Relaxed structures from a DFT study of one Ag atom on free-standing monolayer h-BN with a Stone-Wales defect

They can include metastable forms and reference structures, such as a clean host or a free molecule. Learned potentials proposed many of the starting structures, and made any amorphous part.

A slab (36 B and 36 N atoms), relaxed in r2SCAN+rVV10:
72
Lattice="14.9964 0 0 -7.4982 12.9873 0 0 0 14" pbc="T T F"
N 6.782 10.252 6.182
B 5.541 11.009 6.294
B 6.828 8.858 6.408
N 4.289 10.355 6.414
B 7.927 11.07 6.442
N 5.671 12.437 6.454
N 5.573 8.185 6.559
N 8.11 8.217 6.591
B 4.323 8.929 6.584
B 3.09 11.139 6.623
B 7.117 12.544 6.628
B 11.98 0.269 6.714
B 9.32 9.006 6.697
N -5.752 10.478 6.68
N 3.167 12.585 6.71
B 8.142 6.79 6.796
N 1.826 10.454 6.782
B 9.407 0.325 6.882
N 6.89 6.083 6.909
N 9.402 6.083 6.916
B 5.621 6.794 6.871
N -4.417 8.297 6.88
N 3.083 8.272 6.862
B 1.835 9.017 6.907
B 0.577 11.187 6.897
B -4.538 11.262 6.941
N 0.613 12.626 6.932
N 12.022 1.717 6.971
N 9.448 1.763 6.987
B 10.735 2.455 7.008
B 9.434 4.637 7.011
B 10.629 6.837 6.958
B -3.197 9.063 6.976
N -3.248 10.526 6.983
N -0.698 10.494 6.979
B -1.967 11.22 7.022
B 6.848 0.36 7.073
B 8.182 2.488 7.079
N 8.176 3.929 7.068
N 10.7 3.909 7.059
B 6.916 4.657 7.099
N -3.111 6.115 7.111
N -1.934 8.337 7.083
N 0.582 8.329 7.096
B -0.68 9.052 7.053
N -1.953 12.662 7.103
N 0.285 0.625 7.157
N 6.904 1.796 7.161
B 13.277 2.448 7.215
B 11.937 4.651 7.157
N 4.384 6.137 7.161
B -1.896 6.888 7.182
B 3.126 6.87 7.155
N -4.563 12.728 7.173
B 4.278 0.405 7.258
B 5.663 2.527 7.32
N -1.793 3.928 7.319
N 5.665 3.971 7.308
B 0.611 6.904 7.31
B 1.757 0.656 7.376
N -0.358 1.896 7.411
B 4.425 4.728 7.402
N -0.641 6.186 7.364
N 1.884 6.21 7.428
N 4.396 1.84 7.456
B -0.605 4.748 7.504
B 3.219 2.638 7.7
B 0.743 2.724 7.748
N 3.19 4.071 7.694
B 1.927 4.803 7.678
N 1.974 1.988 7.818
N 0.666 4.129 7.793

A slab (1 Ag, 36 B and 36 N atoms, net moment 1 μB), relaxed in r2SCAN+rVV10:
73
Lattice="14.9964 0 0 -7.4982 12.9873 0 0 0 14" pbc="T T F"
N 6.805 10.271 5.547
B 6.852 8.869 5.719
N 4.304 10.367 5.732
B 5.56 11.019 5.677
N 5.594 8.191 5.829
N 8.135 8.227 5.921
B 4.341 8.936 5.87
B 7.934 11.063 5.95
N 5.686 12.434 5.934
B 3.109 11.149 5.98
B 8.165 6.798 6.121
N 3.101 8.279 6.148
B 9.345 9.01 6.071
N -5.725 10.48 6.108
N 1.845 10.465 6.127
N 3.186 12.593 6.113
B 11.996 0.274 6.156
N 6.912 6.09 6.21
B 5.643 6.801 6.153
B 1.855 9.026 6.226
B 7.116 12.524 6.193
B 9.427 0.333 6.285
N 9.425 6.091 6.265
B 10.652 6.844 6.324
N -4.393 8.304 6.254
B 0.597 11.197 6.272
N 0.634 12.635 6.329
N 12.044 1.723 6.405
N 9.47 1.771 6.393
B 10.757 2.464 6.419
N 8.199 3.939 6.426
N 10.723 3.918 6.448
B 9.457 4.646 6.376
B 6.939 4.668 6.428
N 4.405 6.146 6.449
B 3.148 6.879 6.448
N 0.604 8.339 6.428
B -3.175 9.072 6.364
B -0.658 9.062 6.414
N -3.226 10.535 6.392
N -0.677 10.505 6.358
B -1.945 11.23 6.425
B -4.515 11.268 6.374
B 6.87 0.37 6.474
N 6.928 1.806 6.549
B 8.205 2.498 6.464
B 11.959 4.661 6.543
N -3.089 6.124 6.486
B -1.874 6.898 6.549
N -1.912 8.347 6.455
N -1.931 12.672 6.515
N 0.301 0.642 6.631
B 13.298 2.46 6.633
N 5.688 3.983 6.643
B 0.634 6.915 6.642
N -4.543 12.735 6.614
B 4.302 0.415 6.675
B 5.688 2.541 6.692
N -1.77 3.94 6.711
B 4.45 4.743 6.722
N -0.617 6.198 6.718
N 1.91 6.223 6.744
B 1.784 0.67 6.823
N -0.33 1.916 6.826
N 4.422 1.854 6.846
B -0.58 4.763 6.873
N 3.218 4.092 7.036
B 1.956 4.823 7.018
B 3.249 2.66 7.077
B 0.775 2.751 7.139
N 2.004 2.014 7.219
N 0.695 4.152 7.156
Ag 7.515 11.394 8.453

A slab (1 Ag, 36 B and 36 N atoms, net moment 1 μB), relaxed in r2SCAN+rVV10:
73
Lattice="14.9964 0 0 -7.4982 12.9873 0 0 0 14" pbc="T T F"
Ag -6.758 12.448 5.267
N 6.778 10.253 7.103
B 5.537 11.01 7.202
B 7.949 11.074 7.243
N 5.662 12.444 7.297
B 6.826 8.867 7.378
N 4.291 10.355 7.368
B 7.118 12.58 7.396
N 8.109 8.222 7.547
B 11.976 0.271 7.59
N 5.576 8.194 7.557
B 4.324 8.933 7.567
B 9.323 9.006 7.626
N -5.742 10.477 7.566
B 3.089 11.138 7.556
N 3.164 12.585 7.613
N 1.827 10.452 7.726
B 9.405 0.325 7.788
B 8.141 6.794 7.752
N -4.415 8.296 7.81
N 3.085 8.273 7.842
B 0.577 11.185 7.825
B -4.53 11.258 7.831
N 0.612 12.625 7.845
N 12.02 1.716 7.859
N 9.445 1.763 7.89
B 10.733 2.455 7.91
B 9.432 4.637 7.94
N 6.89 6.087 7.876
N 9.401 6.084 7.855
B 5.623 6.799 7.853
B 10.629 6.836 7.89
B 1.836 9.016 7.867
B -3.194 9.06 7.897
N -3.244 10.523 7.893
N -0.696 10.491 7.907
B -1.964 11.218 7.936
B 6.848 0.359 7.981
N 0.282 0.62 8.036
B 8.181 2.488 7.993
N 8.174 3.929 7.997
N 10.699 3.908 7.974
B 6.915 4.658 8.044
N -3.111 6.112 8.037
N -1.932 8.333 8.012
N 0.583 8.326 8.047
B -0.678 9.048 7.989
N -1.952 12.66 8.007
N 6.903 1.795 8.072
B 13.274 2.442 8.118
B 11.936 4.648 8.076
N 4.384 6.138 8.133
B -1.895 6.883 8.112
B 3.126 6.869 8.125
N -4.562 12.726 8.057
B 4.28 0.403 8.155
B 5.662 2.526 8.239
N -1.794 3.921 8.234
N 5.664 3.969 8.246
B 1.757 0.651 8.266
N -0.363 1.88 8.328
B 4.424 4.724 8.35
N -0.642 6.179 8.298
B 0.61 6.899 8.256
N 4.394 1.836 8.365
B -0.606 4.739 8.43
N 1.883 6.203 8.38
B 3.216 2.628 8.618
N 3.187 4.062 8.627
B 1.924 4.794 8.615
N 1.97 1.975 8.733
B 0.738 2.71 8.671
N 0.662 4.115 8.719

A slab (1 Ag, 36 B and 36 N atoms, net moment 1 μB), relaxed in r2SCAN+rVV10:
73
Lattice="14.9964 0 0 -7.4982 12.9873 0 0 0 14" pbc="T T F"
Ag -6.766 12.405 5.258
N 6.787 10.246 7.136
B 5.548 11.004 7.236
B 7.96 11.068 7.255
N 5.672 12.44 7.308
B 6.838 8.864 7.431
N 4.303 10.351 7.422
B 7.129 12.576 7.395
B 11.987 0.268 7.602
N 5.59 8.195 7.631
N 8.121 8.219 7.592
B 4.338 8.932 7.638
N -5.729 10.473 7.579
B 3.101 11.135 7.599
N 3.175 12.583 7.637
B 9.336 9.003 7.652
B 9.417 0.323 7.808
B 8.153 6.792 7.802
N -4.402 8.294 7.834
N 1.84 10.45 7.776
B -4.517 11.256 7.837
N 12.032 1.715 7.865
N 9.457 1.762 7.906
B 10.745 2.453 7.923
N 6.903 6.086 7.939
N 9.414 6.082 7.892
B 5.637 6.8 7.927
B 10.642 6.834 7.919
N 3.099 8.274 7.92
B 1.849 9.016 7.93
B -3.18 9.057 7.919
N -3.23 10.52 7.906
N -0.683 10.488 7.938
B 0.59 11.183 7.859
N 0.624 12.623 7.866
B 6.859 0.358 7.997
N 0.296 0.62 8.023
B 8.193 2.486 8.016
N 8.187 3.928 8.032
N 10.711 3.906 7.994
B 9.445 4.635 7.971
N -1.919 8.331 8.042
B -0.666 9.047 8.028
B -1.952 11.216 7.953
N -1.94 12.658 8.018
N 6.915 1.793 8.091
B 13.286 2.44 8.121
B 11.949 4.646 8.095
B 6.929 4.656 8.093
N -3.098 6.11 8.061
B -1.882 6.881 8.141
N 0.596 8.325 8.103
N -4.549 12.724 8.057
B 4.292 0.401 8.161
N -1.782 3.918 8.248
N 4.399 6.139 8.208
B 3.14 6.869 8.199
B 1.77 0.649 8.26
N -0.35 1.878 8.32
B 5.674 2.523 8.265
N 5.677 3.966 8.291
N -0.629 6.176 8.334
B 0.623 6.898 8.308
N 4.406 1.833 8.38
B 4.437 4.721 8.404
N 1.895 6.202 8.44
B -0.595 4.736 8.453
B 3.227 2.624 8.636
N 1.981 1.97 8.734
B 0.75 2.706 8.674
N 0.673 4.11 8.742
N 3.199 4.057 8.666
B 1.936 4.789 8.656

A slab (1 Ag, 36 B and 36 N atoms, net moment 1 μB), relaxed in r2SCAN+rVV10:
73
Lattice="14.9964 0 0 -7.4982 12.9873 0 0 0 14" pbc="T T F"
N 1.97 1.974 5.263
B 0.739 2.709 5.324
N 0.662 4.114 5.27
B 3.216 2.628 5.372
N 3.187 4.062 5.356
B 1.924 4.794 5.369
N 4.395 1.836 5.624
B -0.606 4.739 5.559
B 4.425 4.724 5.628
N 1.883 6.204 5.599
B 1.758 0.651 5.731
N -0.362 1.879 5.668
B 5.663 2.526 5.745
N 5.665 3.969 5.733
N -0.641 6.179 5.688
B 0.611 6.9 5.726
B 4.28 0.403 5.837
N -1.794 3.921 5.756
N 4.386 6.139 5.841
N 6.904 1.795 5.914
B 13.274 2.442 5.875
B 11.937 4.648 5.912
B 6.916 4.658 5.933
B -1.894 6.883 5.876
B 3.127 6.87 5.85
N 0.584 8.326 5.935
N -4.561 12.726 5.937
B 6.848 0.36 6.008
N 0.283 0.619 5.962
B 8.181 2.488 5.992
N 8.175 3.93 5.984
N 10.699 3.908 6.012
B 9.433 4.638 6.043
N -3.11 6.112 5.95
N -1.931 8.333 5.976
B -0.678 9.049 5.997
N -1.951 12.661 5.984
N 12.02 1.717 6.134
N 9.446 1.764 6.098
B 10.733 2.455 6.079
N 6.891 6.088 6.099
N 9.402 6.084 6.126
B 5.624 6.8 6.12
B 10.63 6.837 6.095
N 3.086 8.274 6.133
B 1.837 9.017 6.113
B -3.193 9.06 6.092
N -3.243 10.523 6.099
N -0.695 10.491 6.081
B -1.963 11.218 6.055
N 0.613 12.625 6.143
B 9.406 0.325 6.201
B 8.142 6.794 6.227
N -4.414 8.297 6.178
B 0.578 11.185 6.162
B -4.529 11.259 6.162
N 1.828 10.453 6.257
B 11.976 0.271 6.402
N 5.577 8.195 6.418
N 8.109 8.222 6.434
B 4.325 8.934 6.41
B 9.323 9.006 6.361
N -5.741 10.477 6.426
B 3.09 11.138 6.429
N 3.164 12.585 6.375
B 6.827 8.867 6.602
N 4.291 10.354 6.614
B 7.119 12.58 6.602
N 5.662 12.444 6.697
B 5.538 11.009 6.785
B 7.949 11.073 6.751
N 6.778 10.252 6.884
Ag -6.763 12.432 8.737

A slab (1 Ag, 36 B and 36 N atoms, net moment 1 μB), relaxed in r2SCAN+rVV10:
73
Lattice="14.9964 0 0 -7.4982 12.9873 0 0 0 14" pbc="T T F"
B 14.37 0.354 5.647
N -0.627 1.804 5.638
N 1.874 1.804 5.64
B 0.63 2.529 5.639
B 13.114 2.529 5.649
N 0.624 3.97 5.646
N -6.875 12.626 5.648
B 1.874 0.36 5.653
B 4.373 0.361 5.689
B 6.871 0.361 5.716
B 9.371 0.361 5.71
B 11.869 0.36 5.674
N 4.372 1.804 5.68
N 6.872 1.804 5.709
N 9.371 1.804 5.7
N 11.869 1.804 5.66
B 3.125 2.527 5.663
B 5.622 2.526 5.697
B 8.121 2.526 5.707
B 10.619 2.526 5.682
N -1.877 3.97 5.653
N 3.123 3.969 5.672
N 5.622 3.969 5.7
N 8.121 3.969 5.707
N 10.62 3.969 5.685
B -0.626 4.692 5.661
B 1.875 4.692 5.67
B 4.373 4.691 5.694
B 6.872 4.69 5.709
B 9.37 4.691 5.702
B 11.868 4.692 5.677
N -3.126 6.133 5.693
N -0.627 6.133 5.686
N 1.873 6.133 5.693
N 4.372 6.133 5.707
N 6.872 6.133 5.714
N 9.371 6.133 5.708
B -1.877 6.855 5.7
B 0.623 6.855 5.702
B 3.123 6.855 5.709
B 5.622 6.855 5.714
B 8.121 6.855 5.713
B 10.62 6.855 5.705
N -4.376 8.298 5.71
N -1.876 8.298 5.717
N 0.623 8.297 5.724
N 3.123 8.298 5.722
N 5.622 8.298 5.715
N 8.121 8.298 5.709
B -3.126 9.019 5.715
B -0.627 9.019 5.727
B 1.873 9.019 5.728
B 4.372 9.019 5.717
B 6.872 9.018 5.705
B 9.371 9.019 5.704
N -5.625 10.462 5.688
N -3.126 10.462 5.712
N -0.627 10.462 5.733
N 1.873 10.462 5.731
N 4.372 10.462 5.708
N 6.872 10.462 5.687
B -4.375 11.184 5.692
B -1.876 11.184 5.72
B 0.623 11.184 5.732
B 3.122 11.183 5.715
B 5.622 11.182 5.686
B 8.122 11.181 5.674
N -4.376 12.627 5.675
N -1.877 12.627 5.711
N 0.623 12.627 5.724
N 3.123 12.627 5.701
N 5.621 12.626 5.661
Ag -0.603 1.804 8.363

A slab (1 Ag, 36 B and 36 N atoms, net moment 1 μB), relaxed in r2SCAN+rVV10:
73
Lattice="14.9964 0 0 -7.4982 12.9873 0 0 0 14" pbc="T T F"
B 14.37 0.359 5.641
N -0.626 1.805 5.635
N -6.873 12.624 5.632
N 5.62 12.624 5.634
B 1.876 0.36 5.652
B 4.373 0.36 5.682
B 6.872 0.36 5.693
B 9.371 0.36 5.683
B 11.868 0.36 5.655
N 1.873 1.803 5.658
N 4.373 1.803 5.683
N 6.872 1.803 5.691
N 9.371 1.803 5.684
N 11.87 1.803 5.659
B 0.626 2.527 5.655
B 3.124 2.525 5.677
B 5.623 2.524 5.689
B 8.122 2.525 5.689
B 10.62 2.525 5.677
B 13.118 2.527 5.655
N -1.876 3.968 5.673
N 0.624 3.968 5.673
N 3.123 3.967 5.685
N 5.622 3.967 5.691
N 8.122 3.967 5.69
N 10.621 3.967 5.684
B -0.626 4.689 5.681
B 1.874 4.689 5.686
B 4.373 4.689 5.691
B 6.872 4.689 5.691
B 9.371 4.689 5.689
B 11.87 4.689 5.684
N -3.126 6.132 5.693
N -0.626 6.132 5.694
N 1.873 6.132 5.695
N 4.373 6.132 5.693
N 6.872 6.132 5.69
N 9.371 6.132 5.69
B -1.876 6.854 5.697
B 0.624 6.854 5.698
B 3.123 6.853 5.696
B 5.622 6.853 5.69
B 8.122 6.853 5.688
B 10.621 6.853 5.693
N -4.375 8.296 5.691
N -1.876 8.296 5.7
N 0.624 8.296 5.702
N 3.123 8.296 5.694
N 5.622 8.296 5.683
N 8.122 8.296 5.681
B -3.126 9.018 5.694
B -0.626 9.018 5.701
B 1.873 9.018 5.697
B 4.373 9.017 5.684
B 6.872 9.017 5.675
B 9.372 9.017 5.681
N -5.625 10.46 5.668
N -3.126 10.461 5.689
N -0.626 10.461 5.699
N 1.873 10.461 5.692
N 4.372 10.46 5.671
N 6.872 10.461 5.657
B -4.375 11.182 5.675
B -1.876 11.182 5.694
B 0.623 11.182 5.696
B 3.123 11.182 5.679
B 5.622 11.179 5.654
B 8.123 11.179 5.652
N -4.375 12.625 5.668
N -1.876 12.625 5.691
N 0.623 12.625 5.692
N 3.122 12.625 5.671
Ag 14.357 0.426 8.368

A slab (1 Ag, 36 B and 36 N atoms, net moment 1 μB), relaxed in r2SCAN+rVV10:
73
Lattice="14.9964 0 0 -7.4982 12.9873 0 0 0 14" pbc="T T F"
N 5.593 3.977 5.728
N 8.093 3.974 5.74
B 4.344 4.701 5.725
B 6.843 4.695 5.712
N 1.838 6.149 5.706
N 4.339 6.143 5.676
N 6.84 6.14 5.717
B 0.585 6.868 5.719
B 3.088 6.867 5.692
B 5.587 6.859 5.728
N 0.58 8.311 5.714
N 3.083 8.308 5.732
B 1.831 9.029 5.745
B 6.836 0.371 5.813
N 6.842 1.813 5.785
B 5.595 2.536 5.82
B 8.095 2.531 5.782
N 3.097 3.986 5.824
N 10.592 3.97 5.841
B 1.847 4.712 5.827
B 9.344 4.691 5.765
B 11.836 4.701 5.835
N -3.163 6.146 5.764
N -0.664 6.146 5.753
N 9.338 6.14 5.753
B -1.915 6.869 5.758
B 8.088 6.858 5.786
B 10.586 6.863 5.78
N -1.923 8.317 5.782
N 5.581 8.297 5.848
B -0.67 9.033 5.764
N -0.675 10.475 5.799
N 1.83 10.469 5.799
B 0.58 11.193 5.79
N 0.582 12.634 5.793
B 9.331 0.366 5.872
N 9.342 1.809 5.862
N -1.914 3.992 5.934
B -0.656 4.703 5.882
N -4.414 8.307 5.862
N 8.082 8.299 5.943
B -3.17 9.04 5.89
B 4.329 9.021 5.874
B -1.921 11.198 5.912
N -1.913 12.639 5.903
N 4.352 1.823 5.997
B 10.599 2.523 5.954
N 0.608 4.001 5.976
B 9.339 9.005 6.031
N -3.181 10.486 6.03
B 3.077 11.184 5.958
N 3.066 12.626 6.006
B 4.359 0.378 6.102
B 3.111 2.566 6.071
B 6.817 8.995 6.062
N 4.322 10.448 6.064
N 11.834 1.805 6.191
B 13.082 2.561 6.209
B 11.795 0.344 6.323
B 0.628 2.592 6.349
B -4.404 11.205 6.339
N -5.654 10.418 6.388
N 1.904 1.887 6.479
N -0.65 2.007 6.522
N 6.801 10.38 6.501
B 5.53 11.148 6.476
N -4.354 12.662 6.48
N 5.385 12.532 6.773
B 8.075 10.891 6.887
B 2.152 0.583 7.066
Ag 14.227 0.529 7.967
B -6.647 12.11 7.973
N 1.497 0.193 8.324

A slab (1 Ag, 36 B and 36 N atoms, net moment 1 μB), relaxed in r2SCAN+rVV10:
73
Lattice="14.9964 0 0 -7.4982 12.9873 0 0 0 14" pbc="T T F"
Ag 14.927 0.039 5.524
N 11.873 1.795 6.146
N -0.585 1.952 6.111
B 11.864 0.343 6.208
N 9.362 1.803 6.204
B 8.113 2.524 6.21
B 10.622 2.518 6.178
B 13.124 2.535 6.173
N 3.109 3.991 6.249
N 5.607 3.972 6.188
N 8.108 3.968 6.176
N 10.609 3.967 6.198
B 4.357 4.697 6.196
B 6.858 4.687 6.171
B 9.36 4.686 6.201
N 4.345 6.135 6.185
N 6.852 6.13 6.176
N 9.353 6.132 6.248
B 5.595 6.841 6.193
B 3.093 6.859 6.247
N 5.53 12.523 6.222
B 6.848 0.369 6.341
B 9.35 0.361 6.265
N 6.859 1.809 6.27
B 5.612 2.533 6.287
N -1.895 3.991 6.275
B -0.65 4.717 6.339
B 1.861 4.721 6.322
B 11.852 4.7 6.261
N -3.154 6.147 6.315
N -0.66 6.16 6.345
N 1.845 6.156 6.289
B 8.102 6.844 6.255
B 0.59 6.873 6.335
B 10.595 6.862 6.324
N 3.079 8.294 6.286
N 5.582 8.276 6.25
B 1.832 9.025 6.333
B 4.326 8.997 6.321
N 1.826 10.464 6.342
B 3.077 11.179 6.342
N 0.595 12.632 6.317
N 3.092 12.62 6.284
N 4.366 1.822 6.428
B 0.632 2.586 6.421
B 3.126 2.561 6.4
N 0.615 4.025 6.407
B -1.911 6.876 6.359
N -4.41 8.308 6.428
N -1.921 8.322 6.417
N 0.581 8.313 6.355
N 8.095 8.286 6.37
B -0.668 9.036 6.405
B 6.829 8.969 6.371
N 4.308 10.425 6.406
N -0.673 10.477 6.422
B 5.55 11.138 6.428
B 0.582 11.192 6.36
B -3.169 9.044 6.49
B 9.339 9.012 6.508
B -1.918 11.201 6.505
N -1.902 12.64 6.455
B 4.362 0.382 6.58
N 1.889 1.86 6.603
N 6.808 10.392 6.575
N -3.182 10.491 6.607
N -5.677 10.447 6.791
B -4.419 11.222 6.819
N -4.371 12.678 6.91
B 8.006 10.995 7.046
B 2.053 0.61 7.331
B -6.938 12.352 7.992
N 1.198 0.355 8.476

A slab (1 Ag, 36 B and 36 N atoms, net moment 1 μB), relaxed in r2SCAN+rVV10:
73
Lattice="14.9964 0 0 -7.4982 12.9873 0 0 0 14" pbc="T T F"
Ag 14.412 0.432 5.627
B 4.373 0.36 8.322
B 6.871 0.36 8.312
B 9.37 0.36 8.322
N 1.873 1.803 8.347
N 4.372 1.803 8.321
N 6.871 1.803 8.311
N 9.371 1.803 8.32
N 11.87 1.803 8.348
B 3.124 2.525 8.327
B 5.622 2.525 8.313
B 8.121 2.525 8.312
B 10.619 2.525 8.327
N -1.877 3.968 8.335
N 0.623 3.968 8.335
N 3.122 3.968 8.32
N 5.622 3.967 8.31
N 8.121 3.968 8.309
N 10.62 3.968 8.319
B -0.627 4.69 8.328
B 1.873 4.69 8.321
B 4.372 4.689 8.312
B 6.871 4.689 8.308
B 9.371 4.689 8.311
B 11.869 4.69 8.321
N -3.126 6.132 8.312
N -0.627 6.132 8.315
N 1.873 6.132 8.312
N 4.372 6.132 8.31
N 6.871 6.132 8.309
N 9.371 6.132 8.308
B -1.877 6.854 8.311
B 0.623 6.854 8.311
B 3.122 6.854 8.31
B 5.622 6.853 8.311
B 8.121 6.853 8.31
B 10.62 6.853 8.309
N -4.376 8.296 8.312
N -1.877 8.297 8.308
N 0.623 8.297 8.308
N 3.122 8.296 8.312
N 5.622 8.296 8.319
N 8.121 8.296 8.318
B -3.126 9.018 8.311
B -0.627 9.018 8.307
B 1.873 9.018 8.311
B 4.372 9.017 8.321
B 6.871 9.017 8.326
B 9.371 9.017 8.32
N -5.626 10.461 8.335
N -3.126 10.461 8.316
N -0.627 10.461 8.308
N 1.873 10.461 8.316
N 4.372 10.461 8.336
N 6.871 10.461 8.346
B -4.376 11.182 8.328
B -1.876 11.183 8.312
B 0.623 11.183 8.312
B 3.122 11.182 8.329
N -4.375 12.626 8.336
N -1.876 12.626 8.314
N 0.623 12.626 8.314
N 3.122 12.626 8.337
B 1.876 0.361 8.352
B 11.867 0.361 8.353
B 14.369 0.359 8.365
N -0.627 1.805 8.372
B 0.625 2.527 8.352
B 13.117 2.527 8.352
B 5.621 11.18 8.352
B 8.122 11.179 8.351
N -6.874 12.625 8.372
N 5.62 12.624 8.373

A slab (36 B and 36 N atoms), relaxed in r2SCAN+rVV10:
72
Lattice="14.9964 0 0 -7.4982 12.9873 0 0 0 14" pbc="T T F"
B 1.873 0.361 7.002
B 4.372 0.361 7
B 6.872 0.361 6.998
B 9.371 0.361 6.999
B 11.87 0.361 7.001
B 14.37 0.361 7.002
N -0.627 1.804 7.003
N 1.873 1.804 7.003
N 4.372 1.804 7
N 6.872 1.804 6.999
N 9.371 1.804 6.999
N 11.87 1.804 7.002
B 0.623 2.526 7.003
B 3.122 2.526 7.001
B 5.622 2.526 6.999
B 8.121 2.526 6.999
B 10.621 2.526 7.001
B 13.12 2.526 7.002
N -1.876 3.969 7.002
N 0.623 3.969 7.002
N 3.122 3.969 7.001
N 5.622 3.969 6.999
N 8.121 3.969 6.999
N 10.621 3.969 7
B -0.627 4.69 7.002
B 1.873 4.69 7.001
B 4.372 4.69 7
B 6.872 4.69 6.999
B 9.371 4.69 6.999
B 11.87 4.69 7.001
N -3.126 6.133 7
N -0.627 6.133 7
N 1.873 6.133 6.999
N 4.372 6.133 6.999
N 6.872 6.133 6.999
N 9.371 6.133 6.999
B -1.876 6.855 6.999
B 0.623 6.855 6.999
B 3.123 6.855 6.998
B 5.622 6.855 6.998
B 8.121 6.855 6.999
B 10.621 6.855 6.999
N -4.376 8.298 6.999
N -1.876 8.298 6.998
N 0.623 8.298 6.997
N 3.122 8.298 6.998
N 5.622 8.298 6.998
N 8.121 8.298 6.999
B -3.126 9.019 6.998
B -0.627 9.019 6.997
B 1.873 9.019 6.997
B 4.372 9.019 6.998
B 6.872 9.019 6.999
B 9.371 9.019 6.999
N -5.625 10.462 7
N -3.126 10.462 6.999
N -0.627 10.462 6.997
N 1.873 10.462 6.997
N 4.372 10.462 6.999
N 6.872 10.462 7
B -4.376 11.184 7
B -1.876 11.184 6.998
B 0.623 11.184 6.997
B 3.122 11.184 6.998
B 5.622 11.184 7
B 8.121 11.184 7.001
N -6.875 12.627 7.002
N -4.376 12.627 7.001
N -1.876 12.627 6.999
N 0.623 12.627 6.998
N 3.122 12.627 6.999
N 5.622 12.627 7.001
